Relaxed surfaces of HfSi7Ru8 (R3)

Miller indices refer to the conventional cell with roughly a = 6.8 Å, c = 16.5 Å. A slab's termination, or an adsorbate's site, needn't be the most stable one. Unless it was free, the lattice is the bulk crystal's, which may come from another functional.

A (01-12) slab (2 Hf, 16 Ru and 14 Si atoms), relaxed in r2SCAN with the first 16 atoms held:
32
Lattice="6.6959 0 0 0 6.7912 0 0 0 23.3275" pbc="T T F"
Ru 4.276 1.895 9.901
Ru 0.848 5.234 9.908
Hf 3.348 6.282 10.014
Si 0 2.951 10.059
Si 6.08 0.161 10.885
Si 2.775 3.547 10.874
Ru 1.618 1.105 11.043
Ru 5.039 4.437 11.06
Ru 0.809 3.6 12.268
Ru 4.15 0.19 12.364
Si 5.022 2.462 12.441
Si 1.692 5.891 12.418
Ru 0 0.885 13.331
Si 2.247 1.897 13.258
Si 5.619 5.284 13.295
Ru 3.348 4.448 13.446
Ru 3.887 0.2 7.628
Si 5.066 2.308 7.694
Si 1.724 5.7 7.724
Ru 0.46 3.548 7.765
Si 5.606 5.362 8.361
Si 2.241 1.883 8.454
Ru 3.439 4.132 8.505
Ru 0.046 0.875 8.668
Ru 4.266 1.9 14.633
Ru 0.987 5.369 14.619
Si 3.358 6.441 14.814
Hf 0.009 2.996 15.014
Si 6.09 0.21 15.552
Ru 1.712 1.217 15.563
Si 2.728 3.562 15.593
Ru 4.901 4.834 15.66

A (01-12) slab (2 Hf, 16 Ru and 14 Si atoms), relaxed in r2SCAN with the first 16 atoms held:
32
Lattice="6.6959 0 0 0 6.7912 0 0 0 23.3275" pbc="T T F"
Ru 4.901 4.834 6.418
Si 6.09 0.21 6.525
Ru 1.712 1.217 6.514
Si 2.728 3.562 6.485
Hf 0.009 2.996 7.063
Si 3.358 6.441 7.264
Ru 4.266 1.9 7.444
Ru 0.987 5.369 7.458
Ru 3.348 4.448 8.631
Ru 0 0.885 8.747
Si 2.247 1.897 8.82
Si 5.619 5.284 8.783
Si 5.022 2.462 9.636
Ru 4.15 0.19 9.713
Si 1.692 5.891 9.66
Ru 0.809 3.6 9.81
Ru 1.631 1.112 11.025
Ru 5.014 4.431 10.998
Si 6.076 0.173 11.171
Si 2.746 3.583 11.245
Si 6.668 2.967 12.036
Ru 4.27 1.903 12.085
Ru 0.846 5.273 12.08
Hf 3.341 6.261 12.119
Ru 0.057 0.872 13.396
Si 2.251 1.885 13.584
Ru 3.446 4.106 13.589
Si 5.632 5.374 13.71
Si 5.075 2.341 14.312
Ru 0.482 3.569 14.278
Si 1.696 5.729 14.32
Ru 3.907 0.228 14.441

A (01-12) slab with C added as an adsorbate (1 C, 2 Hf, 16 Ru and 14 Si atoms), relaxed in r2SCAN with the first 16 atoms held:
33
Lattice="6.6959 0 0 0 6.7912 0 0 0 23.3275" pbc="T T F"
Ru 3.887 0.2 6.378
Si 5.066 2.308 6.444
Ru 0.46 3.548 6.515
Si 1.724 5.7 6.474
Si 5.606 5.362 7.111
Si 2.241 1.883 7.204
Ru 3.439 4.132 7.255
Ru 0.046 0.875 7.418
Ru 4.276 1.895 8.651
Ru 0.848 5.234 8.658
Si 0 2.951 8.809
Hf 3.348 6.282 8.764
Si 6.08 0.161 9.635
Si 2.775 3.547 9.624
Ru 1.618 1.105 9.793
Ru 5.039 4.437 9.81
Ru 0.775 3.597 11.04
Ru 4.159 0.211 11.125
Si 1.698 5.865 11.099
Si 5.055 2.475 11.25
Si 5.71 5.314 11.941
Si 2.269 1.978 12.049
Ru 0.023 0.983 12.141
Ru 3.354 4.34 12.087
Ru 1.026 5.461 13.337
Si 3.108 6.506 13.362
Ru 4.372 1.801 13.503
Hf 6.668 3.131 13.81
Ru 4.956 5.394 14.196
Si 2.617 3.652 14.302
Ru 1.77 1.366 14.38
C 4.535 3.551 14.487
Si 6.364 0.439 14.564

A (01-12) slab with C added as an adsorbate (1 C, 2 Hf, 16 Ru and 14 Si atoms), relaxed in r2SCAN with the first 16 atoms held:
33
Lattice="6.6959 0 0 0 6.7912 0 0 0 23.3275" pbc="T T F"
Ru 4.901 4.834 6.418
Si 6.09 0.21 6.525
Ru 1.712 1.217 6.514
Si 2.728 3.562 6.485
Hf 0.009 2.996 7.063
Si 3.358 6.441 7.264
Ru 4.266 1.9 7.444
Ru 0.987 5.369 7.458
Ru 3.348 4.448 8.631
Ru 0 0.885 8.747
Si 2.247 1.897 8.82
Si 5.619 5.284 8.783
Si 5.022 2.462 9.636
Ru 4.15 0.19 9.713
Si 1.692 5.891 9.66
Ru 0.809 3.6 9.81
Ru 1.645 1.114 11.012
Ru 5.034 4.46 11.003
Si 6.085 0.147 11.165
Si 2.778 3.595 11.187
Ru 4.304 1.892 12.045
Si 6.657 2.955 12.037
Ru 0.867 5.241 12.137
Hf 3.322 6.267 12.122
Ru 0.075 0.915 13.369
Si 2.269 2.006 13.474
Ru 3.454 4.082 13.544
Si 5.648 5.318 13.72
Si 5.107 2.426 14.262
Ru 0.534 3.533 14.337
Ru 4.063 0.263 14.382
C 1.899 0.478 14.442
Si 1.795 5.475 14.509

A (01-12) slab with O added as an adsorbate (2 Hf, 1 O, 16 Ru and 14 Si atoms), relaxed in r2SCAN with the first 16 atoms held:
33
Lattice="6.6959 0 0 0 6.7912 0 0 0 23.3275" pbc="T T F"
Ru 3.887 0.2 6.378
Si 5.066 2.308 6.444
Ru 0.46 3.548 6.515
Si 1.724 5.7 6.474
Si 5.606 5.362 7.111
Si 2.241 1.883 7.204
Ru 3.439 4.132 7.255
Ru 0.046 0.875 7.418
Ru 4.276 1.895 8.651
Ru 0.848 5.234 8.658
Si 0 2.951 8.809
Hf 3.348 6.282 8.764
Si 6.08 0.161 9.635
Si 2.775 3.547 9.624
Ru 1.618 1.105 9.793
Ru 5.039 4.437 9.81
Ru 0.814 3.572 11.021
Si 1.672 5.845 11.02
Ru 4.174 0.193 11.12
Si 5.048 2.496 11.195
Ru 6.69 1.022 12.077
Si 2.262 1.913 12.061
Si 5.611 5.277 12.05
Ru 3.307 4.418 12.182
Ru 0.964 5.512 13.202
Ru 4.31 1.907 13.4
Si 3.367 6.448 13.521
Hf 0.096 3.115 13.795
Si 6.121 0.314 14.272
Ru 1.742 1.137 14.319
Si 3.039 3.599 14.436
Ru 4.977 4.918 14.396
O 1.619 3.202 15.211

A (01-12) slab with O added as an adsorbate (2 Hf, 1 O, 16 Ru and 14 Si atoms), relaxed in r2SCAN with the first 16 atoms held:
33
Lattice="6.6959 0 0 0 6.7912 0 0 0 23.3275" pbc="T T F"
Ru 3.887 0.2 6.378
Si 5.066 2.308 6.444
Ru 0.46 3.548 6.515
Si 1.724 5.7 6.474
Si 5.606 5.362 7.111
Si 2.241 1.883 7.204
Ru 3.439 4.132 7.255
Ru 0.046 0.875 7.418
Ru 4.276 1.895 8.651
Ru 0.848 5.234 8.658
Si 0 2.951 8.809
Hf 3.348 6.282 8.764
Si 6.08 0.161 9.635
Si 2.775 3.547 9.624
Ru 1.618 1.105 9.793
Ru 5.039 4.437 9.81
Ru 0.789 3.589 11.015
Ru 4.221 0.187 11.099
Si 1.606 5.891 11.111
Si 5.087 2.502 11.188
Si 2.217 1.968 12.025
Ru 3.295 4.449 12.027
Ru 0 0.989 12.136
Si 5.658 5.238 12.067
Ru 4.216 1.91 13.294
Ru 0.983 5.384 13.362
Si 3.339 6.435 13.449
Hf 6.643 2.962 14.02
Si 2.68 3.616 14.215
Si 6.019 0.168 14.318
Ru 1.821 1.221 14.293
Ru 4.841 4.825 14.32
O 6.625 1.341 15.383

A (01-12) slab (2 Hf, 16 Ru and 14 Si atoms), relaxed in r2SCAN with the first 16 atoms held:
32
Lattice="6.6959 0 0 0 6.7912 0 0 0 23.3275" pbc="T T F"
Ru 3.887 0.2 6.378
Si 5.066 2.308 6.444
Ru 0.46 3.548 6.515
Si 1.724 5.7 6.474
Si 5.606 5.362 7.111
Si 2.241 1.883 7.204
Ru 3.439 4.132 7.255
Ru 0.046 0.875 7.418
Ru 4.276 1.895 8.651
Ru 0.848 5.234 8.658
Si 0 2.951 8.809
Hf 3.348 6.282 8.764
Si 6.08 0.161 9.635
Si 2.775 3.547 9.624
Ru 1.618 1.105 9.793
Ru 5.039 4.437 9.81
Ru 0.795 3.58 11.025
Ru 4.177 0.19 11.107
Si 1.645 5.874 11.098
Si 5.04 2.499 11.211
Si 2.237 1.941 12.048
Ru 6.679 0.969 12.06
Ru 3.323 4.403 12.061
Si 5.643 5.279 12.074
Ru 1.01 5.391 13.334
Ru 4.267 1.894 13.386
Si 3.33 6.425 13.481
Hf 0.012 3.005 13.818
Si 6.081 0.221 14.266
Ru 1.714 1.227 14.297
Si 2.719 3.599 14.268
Ru 4.878 4.833 14.336

A (11-26) slab (4 Hf, 32 Ru and 28 Si atoms), relaxed in r2SCAN with the first 32 atoms held:
64
Lattice="9.537 0 0 -4.7012 10.6021 0 0 0 22.1374" pbc="T T F"
Si 1.773 0.453 9.644
Si 6.531 0.49 9.667
Ru -1.996 5.991 9.733
Ru 2.778 5.897 9.761
Ru -3.132 8.627 9.758
Ru 1.653 8.675 9.842
Hf 7.414 3.288 9.923
Si 2.599 3.267 9.984
Si 0.227 5.025 10.011
Si 5.019 4.996 10.038
Ru -0.63 10.293 10.109
Ru 0.378 2.307 10.298
Ru 5.051 2.319 10.284
Si -0.578 7.84 10.349
Si 4.154 7.82 10.333
Ru 4.019 10.24 10.266
Si -3.007 6.833 11.811
Si 1.773 6.796 11.788
Ru 7.48 1.638 11.905
Ru 2.705 1.732 11.877
Ru 1.569 4.368 11.902
Ru 6.354 4.416 11.986
Hf -2.123 9.631 12.067
Si 2.599 9.61 12.128
Si 0.183 0.738 12.182
Si 4.928 0.766 12.155
Ru 4.071 6.034 12.254
Ru -0.817 5.981 12.41
Ru 0.378 8.65 12.442
Ru 5.051 8.663 12.428
Si -0.682 3.561 12.477
Si 4.124 3.581 12.493
Si 6.471 4.625 7.577
Hf 2.752 7.491 7.606
Si 1.752 4.692 7.695
Ru -1.975 10.031 7.654
Ru 2.843 10.159 7.733
Ru 6.393 2.215 7.828
Si 5.044 9.176 7.841
Ru 1.738 2.223 7.936
Si -2.054 7.569 7.858
Si 0.311 9.177 7.877
Ru -0.575 4.009 7.99
Si 4.085 1.466 8.13
Si -0.652 1.56 8.086
Ru 4.063 3.94 8.17
Ru 5.23 6.579 8.238
Ru 0.35 6.659 8.267
Ru 2.731 7.979 13.906
Ru 6.327 0.1 13.991
Ru 1.575 0.163 14.106
Si 6.456 2.508 14.061
Si 1.652 2.559 14.073
Ru -1.981 7.962 14.075
Ru -0.772 1.792 14.231
Ru 4.029 1.883 14.253
Si -2.179 5.52 14.299
Si 0.306 7.05 14.315
Si 5.006 7.029 14.291
Hf 2.588 5.332 14.387
Si 4.017 9.985 14.44
Ru 0.146 4.47 14.463
Ru 5.213 4.561 14.479
Si -0.705 10.027 14.526

A (11-26) slab (4 Hf, 32 Ru and 28 Si atoms), relaxed in r2SCAN with the first 32 atoms held:
64
Lattice="9.537 0 0 -4.7012 10.6021 0 0 0 22.1374" pbc="T T F"
Si 6.471 4.625 6.327
Si 1.752 4.692 6.445
Hf 2.752 7.491 6.356
Ru -1.975 10.031 6.404
Ru 2.843 10.159 6.483
Ru 6.393 2.215 6.578
Si -2.054 7.569 6.608
Si 0.311 9.177 6.627
Si 5.044 9.176 6.591
Ru 1.738 2.223 6.686
Ru -0.575 4.009 6.74
Si -0.652 1.56 6.836
Si 4.085 1.466 6.88
Ru 4.063 3.94 6.92
Ru 5.23 6.579 6.988
Ru 0.35 6.659 7.017
Si 1.773 0.453 8.394
Si 6.531 0.49 8.417
Ru 2.778 5.897 8.511
Ru -1.996 5.991 8.483
Ru -3.132 8.627 8.508
Ru 1.653 8.675 8.592
Si 2.599 3.267 8.734
Hf 7.414 3.288 8.673
Si 0.227 5.025 8.761
Si 5.019 4.996 8.788
Ru -0.63 10.293 8.859
Ru 0.378 2.307 9.048
Ru 5.051 2.319 9.034
Ru 4.019 10.24 9.016
Si -0.578 7.84 9.099
Si 4.154 7.82 9.083
Ru 2.673 1.733 10.604
Ru 1.595 4.375 10.635
Si -2.985 6.837 10.585
Si 1.792 6.782 10.622
Ru 7.433 1.619 10.656
Ru 6.357 4.452 10.686
Hf -2.142 9.601 10.822
Si 2.603 9.561 10.83
Si 4.917 0.77 10.939
Si 0.202 0.772 10.965
Ru -0.748 5.994 11.035
Si -0.646 3.497 11.125
Ru 4.033 5.957 11.057
Ru 5.012 8.608 11.189
Ru 0.359 8.651 11.164
Si 4.161 3.554 11.27
Ru 6.337 0.053 12.73
Ru 2.704 7.941 12.668
Si 1.648 2.526 12.815
Si 6.444 2.462 12.829
Ru -1.981 7.901 12.785
Ru 1.579 0.127 12.864
Si -2.154 5.476 12.929
Ru -0.781 1.768 12.964
Ru 4.018 1.853 12.998
Si 0.305 7.004 13.025
Si 4.983 6.992 13.047
Ru 0.12 4.438 13.129
Ru 5.252 4.531 13.236
Hf 2.582 5.275 13.17
Si 4.014 9.963 13.174
Si -0.696 9.993 13.255

A (11-26) slab (4 Hf, 32 Ru and 28 Si atoms), relaxed in r2SCAN with the first 32 atoms held:
64
Lattice="9.537 0 0 -4.7012 10.6021 0 0 0 22.1374" pbc="T T F"
Ru 0.146 4.47 6.424
Ru 5.213 4.561 6.408
Si -0.705 10.027 6.362
Si 4.017 9.985 6.447
Hf 2.588 5.332 6.501
Ru 4.029 1.883 6.634
Si -2.179 5.52 6.588
Si 0.306 7.05 6.573
Si 5.006 7.029 6.596
Ru -0.772 1.792 6.656
Ru 1.575 0.163 6.781
Si 6.456 2.508 6.826
Si 1.652 2.559 6.814
Ru -1.981 7.962 6.812
Ru 6.327 0.1 6.897
Ru 2.731 7.979 6.982
Si -0.682 3.561 8.411
Si 4.124 3.581 8.394
Ru 0.378 8.65 8.445
Ru -0.817 5.981 8.478
Ru 5.051 8.663 8.459
Ru 4.071 6.034 8.634
Si 0.183 0.738 8.706
Si 4.928 0.766 8.732
Hf -2.123 9.631 8.82
Si 2.599 9.61 8.759
Ru 6.354 4.416 8.901
Ru 7.48 1.638 8.982
Ru 2.705 1.732 9.01
Ru 1.569 4.368 8.985
Si -3.007 6.833 9.076
Si 1.773 6.796 9.099
Ru 0.336 2.299 10.588
Ru 5.009 2.33 10.57
Si 4.191 7.823 10.627
Si -0.538 7.856 10.565
Ru 4.021 10.235 10.566
Si 0.213 5.025 10.842
Si 5.043 5.054 10.797
Ru -0.573 10.295 10.781
Si 2.59 3.248 10.922
Hf 7.41 3.262 11.006
Ru -2 6.006 11.115
Ru 2.753 5.964 11.14
Ru 1.739 8.628 11.051
Ru -3.081 8.659 11.07
Si 6.513 0.499 11.194
Si 1.828 0.486 11.257
Ru 5.246 6.617 12.624
Ru 0.353 6.666 12.609
Si 4.075 1.496 12.745
Ru 4.081 3.988 12.68
Si -0.638 1.579 12.815
Ru -0.567 4.039 12.89
Ru 1.737 2.246 12.957
Si -2.037 7.585 12.994
Si 0.341 9.18 12.983
Si 5.068 9.199 13.004
Ru 6.37 2.218 13.056
Ru 2.867 10.182 13.116
Si 1.771 4.709 13.179
Ru -1.96 10.037 13.223
Si 6.477 4.643 13.298
Hf 2.763 7.505 13.31

A (11-26) slab with C added as an adsorbate (1 C, 4 Hf, 32 Ru and 28 Si atoms), relaxed in r2SCAN with the first 32 atoms held:
65
Lattice="9.537 0 0 -4.7012 10.6021 0 0 0 22.1374" pbc="T T F"
Si 6.471 4.625 6.327
Si 1.752 4.692 6.445
Hf 2.752 7.491 6.356
Ru -1.975 10.031 6.404
Ru 2.843 10.159 6.483
Ru 6.393 2.215 6.578
Si -2.054 7.569 6.608
Si 0.311 9.177 6.627
Si 5.044 9.176 6.591
Ru 1.738 2.223 6.686
Ru -0.575 4.009 6.74
Si -0.652 1.56 6.836
Si 4.085 1.466 6.88
Ru 4.063 3.94 6.92
Ru 5.23 6.579 6.988
Ru 0.35 6.659 7.017
Si 1.773 0.453 8.394
Si 6.531 0.49 8.417
Ru 2.778 5.897 8.511
Ru -1.996 5.991 8.483
Ru -3.132 8.627 8.508
Ru 1.653 8.675 8.592
Si 2.599 3.267 8.734
Hf 7.414 3.288 8.673
Si 0.227 5.025 8.761
Si 5.019 4.996 8.788
Ru -0.63 10.293 8.859
Ru 0.378 2.307 9.048
Ru 5.051 2.319 9.034
Ru 4.019 10.24 9.016
Si -0.578 7.84 9.099
Si 4.154 7.82 9.083
Ru 7.433 1.609 10.624
Ru 2.722 1.729 10.619
Ru 1.584 4.37 10.632
Si -2.995 6.832 10.604
Si 1.778 6.777 10.633
Ru 6.36 4.443 10.717
Hf -2.143 9.597 10.831
Si 2.591 9.574 10.847
Si 4.92 0.733 10.881
Si 0.21 0.772 10.97
Ru -0.759 6.019 11.048
Si -0.66 3.508 11.123
Ru 4.006 5.953 11.096
Si 4.161 3.569 11.212
Ru 5.008 8.615 11.186
Ru 0.364 8.656 11.156
Ru 6.254 0.134 12.71
Si 1.527 2.535 12.719
Si 6.479 2.546 12.701
Ru 2.681 7.963 12.695
Ru -1.967 7.965 12.819
Ru 1.579 0.138 12.883
Ru 8.717 1.763 12.963
Si -2.063 5.565 13.032
Si 0.308 7.046 13.046
Si 4.942 7.066 13.05
Ru 0.113 4.476 13.121
Ru 3.928 2.14 13.228
Si 3.985 9.98 13.191
Ru 5.278 4.617 13.27
Hf 2.555 5.235 13.269
Si -0.747 10.088 13.284
C 4.025 3.608 14.28

A (11-26) slab with C added as an adsorbate (1 C, 4 Hf, 32 Ru and 28 Si atoms), relaxed in r2SCAN with the first 32 atoms held:
65
Lattice="9.537 0 0 -4.7012 10.6021 0 0 0 22.1374" pbc="T T F"
Si 6.471 4.625 6.327
Si 1.752 4.692 6.445
Hf 2.752 7.491 6.356
Ru -1.975 10.031 6.404
Ru 2.843 10.159 6.483
Ru 6.393 2.215 6.578
Si -2.054 7.569 6.608
Si 0.311 9.177 6.627
Si 5.044 9.176 6.591
Ru 1.738 2.223 6.686
Ru -0.575 4.009 6.74
Si -0.652 1.56 6.836
Si 4.085 1.466 6.88
Ru 4.063 3.94 6.92
Ru 5.23 6.579 6.988
Ru 0.35 6.659 7.017
Si 1.773 0.453 8.394
Si 6.531 0.49 8.417
Ru 2.778 5.897 8.511
Ru -1.996 5.991 8.483
Ru -3.132 8.627 8.508
Ru 1.653 8.675 8.592
Si 2.599 3.267 8.734
Hf 7.414 3.288 8.673
Si 0.227 5.025 8.761
Si 5.019 4.996 8.788
Ru -0.63 10.293 8.859
Ru 0.378 2.307 9.048
Ru 5.051 2.319 9.034
Ru 4.019 10.24 9.016
Si -0.578 7.84 9.099
Si 4.154 7.82 9.083
Ru 7.435 1.609 10.636
Si -3 6.845 10.575
Si 1.772 6.78 10.616
Ru 2.732 1.736 10.662
Ru 1.589 4.375 10.656
Ru 6.362 4.454 10.705
Hf -2.149 9.608 10.832
Si 2.601 9.561 10.813
Si 4.969 0.703 10.861
Si 0.201 0.784 10.981
Ru -0.775 6.003 11.044
Si -0.661 3.497 11.127
Si 4.137 3.591 11.135
Ru 4.003 5.976 11.071
Ru 0.35 8.635 11.164
Ru 5.005 8.619 11.185
Ru 6.314 0.054 12.7
Si 6.485 2.478 12.75
Ru 2.708 8.021 12.682
Ru -2.054 7.902 12.791
Ru 1.605 0.167 12.871
Si 1.67 2.607 12.854
Si -2.235 5.476 12.925
Ru -0.788 1.788 12.985
Ru 4.068 1.807 13.071
Ru 0.022 4.459 13.142
Si 0.21 7.04 13.05
Si 4.957 6.978 13.052
Ru 5.076 4.39 13.188
Hf 2.466 5.382 13.23
Si 4.042 9.99 13.192
Si -0.689 9.919 13.284
C 3.382 3.402 13.797

A (11-26) slab with O added as an adsorbate (4 Hf, 1 O, 32 Ru and 28 Si atoms), relaxed in r2SCAN with the first 32 atoms held:
65
Lattice="9.537 0 0 -4.7012 10.6021 0 0 0 22.1374" pbc="T T F"
Ru 0.146 4.47 6.424
Ru 5.213 4.561 6.408
Si -0.705 10.027 6.362
Si 4.017 9.985 6.447
Hf 2.588 5.332 6.501
Ru 4.029 1.883 6.634
Si -2.179 5.52 6.588
Si 0.306 7.05 6.573
Si 5.006 7.029 6.596
Ru -0.772 1.792 6.656
Ru 1.575 0.163 6.781
Si 6.456 2.508 6.826
Si 1.652 2.559 6.814
Ru -1.981 7.962 6.812
Ru 6.327 0.1 6.897
Ru 2.731 7.979 6.982
Si -0.682 3.561 8.411
Si 4.124 3.581 8.394
Ru 0.378 8.65 8.445
Ru -0.817 5.981 8.478
Ru 5.051 8.663 8.459
Ru 4.071 6.034 8.634
Si 0.183 0.738 8.706
Si 4.928 0.766 8.732
Hf -2.123 9.631 8.82
Si 2.599 9.61 8.759
Ru 6.354 4.416 8.901
Ru 7.48 1.638 8.982
Ru 2.705 1.732 9.01
Ru 1.569 4.368 8.985
Si -3.007 6.833 9.076
Si 1.773 6.796 9.099
Ru 0.34 2.296 10.596
Ru 5.016 2.322 10.568
Si 4.174 7.824 10.629
Si -0.534 7.873 10.569
Ru 4.027 10.237 10.573
Si 5.036 5.057 10.776
Ru -0.576 10.302 10.778
Si 2.594 3.23 10.923
Si 0.238 5.042 10.865
Hf 7.415 3.259 11.003
Ru 2.742 5.945 11.144
Ru -1.974 6.004 11.114
Ru 1.747 8.632 11.051
Ru -3.086 8.65 11.059
Si 6.524 0.495 11.206
Si 1.811 0.476 11.25
Ru 5.246 6.602 12.601
Ru 0.276 6.725 12.602
Si 4.078 1.498 12.744
Ru 4.103 3.983 12.664
Si -0.635 1.594 12.835
Ru -0.582 4.065 12.885
Ru 1.74 2.259 12.975
Si -2.043 7.589 12.985
Si 0.367 9.247 12.953
Si 5.071 9.207 12.994
Ru 6.374 2.219 13.058
Ru 2.871 10.194 13.134
Si 1.799 4.706 13.215
Ru -1.971 10.05 13.212
Si 6.464 4.638 13.301
Hf 2.81 7.441 13.366
O 1.682 6.03 14.301

A (11-26) slab with O added as an adsorbate (4 Hf, 1 O, 32 Ru and 28 Si atoms), relaxed in r2SCAN with the first 32 atoms held:
65
Lattice="9.537 0 0 -4.7012 10.6021 0 0 0 22.1374" pbc="T T F"
Ru 0.146 4.47 6.424
Ru 5.213 4.561 6.408
Si -0.705 10.027 6.362
Si 4.017 9.985 6.447
Hf 2.588 5.332 6.501
Ru 4.029 1.883 6.634
Si -2.179 5.52 6.588
Si 0.306 7.05 6.573
Si 5.006 7.029 6.596
Ru -0.772 1.792 6.656
Ru 1.575 0.163 6.781
Si 6.456 2.508 6.826
Si 1.652 2.559 6.814
Ru -1.981 7.962 6.812
Ru 6.327 0.1 6.897
Ru 2.731 7.979 6.982
Si -0.682 3.561 8.411
Si 4.124 3.581 8.394
Ru 0.378 8.65 8.445
Ru -0.817 5.981 8.478
Ru 5.051 8.663 8.459
Ru 4.071 6.034 8.634
Si 0.183 0.738 8.706
Si 4.928 0.766 8.732
Hf -2.123 9.631 8.82
Si 2.599 9.61 8.759
Ru 6.354 4.416 8.901
Ru 7.48 1.638 8.982
Ru 2.705 1.732 9.01
Ru 1.569 4.368 8.985
Si -3.007 6.833 9.076
Si 1.773 6.796 9.099
Si -0.547 7.841 10.54
Ru 0.337 2.306 10.564
Ru 5.001 2.327 10.575
Ru 4.017 10.244 10.559
Si 4.173 7.825 10.653
Si 0.181 5.002 10.793
Si 5.032 5.068 10.8
Ru -0.573 10.289 10.803
Si 2.597 3.26 10.915
Hf 7.393 3.257 11.006
Ru -2.033 5.996 11.112
Ru -3.099 8.652 11.07
Ru 1.749 8.656 11.096
Si 1.829 0.489 11.243
Si 6.502 0.509 11.194
Ru 2.746 5.984 11.152
Ru 0.32 6.611 12.541
Ru 4.093 3.981 12.68
Ru 5.228 6.608 12.651
Si 4.074 1.476 12.757
Si -0.571 1.567 12.753
Ru 1.744 2.256 12.936
Ru -0.561 4.035 12.869
Si -2.08 7.568 13.005
Si 0.154 9.005 13.043
Si 5.056 9.137 13.031
Ru 6.388 2.203 13.062
Ru 2.953 10.244 13.091
Si 1.788 4.717 13.163
Ru -2.003 10.035 13.222
Si 6.474 4.643 13.291
Hf 2.633 7.573 13.444
O 1.409 9.146 14.191

A (11-26) slab with O added as an adsorbate (4 Hf, 1 O, 32 Ru and 28 Si atoms), relaxed in r2SCAN with the first 32 atoms held:
65
Lattice="9.537 0 0 -4.7012 10.6021 0 0 0 22.1374" pbc="T T F"
Si 6.471 4.625 6.327
Si 1.752 4.692 6.445
Hf 2.752 7.491 6.356
Ru -1.975 10.031 6.404
Ru 2.843 10.159 6.483
Ru 6.393 2.215 6.578
Si -2.054 7.569 6.608
Si 0.311 9.177 6.627
Si 5.044 9.176 6.591
Ru 1.738 2.223 6.686
Ru -0.575 4.009 6.74
Si -0.652 1.56 6.836
Si 4.085 1.466 6.88
Ru 4.063 3.94 6.92
Ru 5.23 6.579 6.988
Ru 0.35 6.659 7.017
Si 1.773 0.453 8.394
Si 6.531 0.49 8.417
Ru 2.778 5.897 8.511
Ru -1.996 5.991 8.483
Ru -3.132 8.627 8.508
Ru 1.653 8.675 8.592
Si 2.599 3.267 8.734
Hf 7.414 3.288 8.673
Si 0.227 5.025 8.761
Si 5.019 4.996 8.788
Ru -0.63 10.293 8.859
Ru 0.378 2.307 9.048
Ru 5.051 2.319 9.034
Ru 4.019 10.24 9.016
Si -0.578 7.84 9.099
Si 4.154 7.82 9.083
Ru 7.423 1.615 10.628
Ru 2.717 1.719 10.638
Ru 1.594 4.363 10.638
Si -2.989 6.844 10.603
Si 1.788 6.78 10.638
Ru 6.353 4.458 10.702
Hf -2.153 9.593 10.825
Si 2.583 9.585 10.849
Si 4.911 0.744 10.889
Si 0.192 0.768 10.965
Ru -0.746 6.013 11.037
Si -0.657 3.511 11.12
Ru 4.006 5.962 11.105
Si 4.164 3.58 11.224
Ru 5 8.619 11.178
Ru 0.356 8.661 11.164
Ru 6.232 0.154 12.718
Si 1.52 2.531 12.684
Si 6.474 2.554 12.711
Ru 2.696 8.005 12.704
Ru -1.985 7.933 12.794
Ru 1.57 0.146 12.874
Si -2.157 5.527 12.947
Ru 8.714 1.759 12.963
Si 0.296 7.029 13.029
Si 4.97 7.054 13.045
Ru 0.084 4.471 13.131
Ru 3.965 2.209 13.181
Si 3.991 9.977 13.198
Si -0.763 10.167 13.244
Ru 5.282 4.549 13.27
Hf 2.561 5.205 13.309
O 3.626 3.918 14.384
